Orthorhombic La4Ag3AuSi4 from first principles

La4Ag3AuSi4 was built from LaAuSi (P63/mmc; itself a constructed crystal) by replacing 75% of the Au by Ag in an ordered pattern.

We optimised the atoms and lattice with plane-wave r2SCAN, keeping the symmetry. For comparison we relaxed it with PBEsol and the machine-learned potential PET-OMAD-S.

Computing times, on virtual CPUs of a shared AMD EPYC server
Method | k-points | One run
r2SCAN | 7×7×7 | 4.2 min on 1 CPU
PBEsol | 7×7×7 | 2.8 min on 1 CPU
r2SCAN+D3(BJ)+SOC | 7×7×7 | 3.6 min on 4 CPUs
PET-OMAD-S | n/a | under 1 s on 1 CPU
One run is the wall time to compute the 12-atom cell from scratch, at fixed geometry with those k-points, plus any analysis of its bands, orbitals and charges, which differs between methods.

The density of states is a broadened average over interpolated bands, and can be 20% or more from the value at the Fermi level itself.

Property | r2SCAN | PBEsol | PET-OMAD-S
Formation energy (eV/atom) | −0.702 | −0.659 | −0.674
Volume per atom (Å³) | 23.59 | 22.67 | 22.37
Bulk modulus (GPa) | 84 | n/a | n/a
Density of states within 0.4 eV of E_F (states/eV per atom) | 0.45 | 0.52 | n/a
Shear modulus (GPa) | 45 | n/a | n/a
Debye temperature from elasticity (K) | 295 | n/a | n/a

It has no band gap in r2SCAN.

At 0 K, PBEsol finds it unstable, with imaginary vibration at the zone centre (down to 61i cm⁻¹).

The crystal is orthorhombic (Imm2). Its primitive cell in extended XYZ format, in Å:
12
Lattice="-4.4485 0 0 0 7.7038 0 2.2243 -3.8519 -8.2591" pbc="T T T"
Si -2.224 6.438 -2.065
Si 0 2.551 -2.065
Si 0 -2.568 -6.143
Si -2.224 1.284 -6.246
La 0 0.009 -0.005
La -2.224 3.841 -0.001
La -2.224 3.841 -4.128
La 0 0.009 -4.125
Ag -2.224 -1.284 -6.186
Ag 0 2.568 -6.203
Ag 0 5.135 -2.065
Au -2.224 1.288 -2.065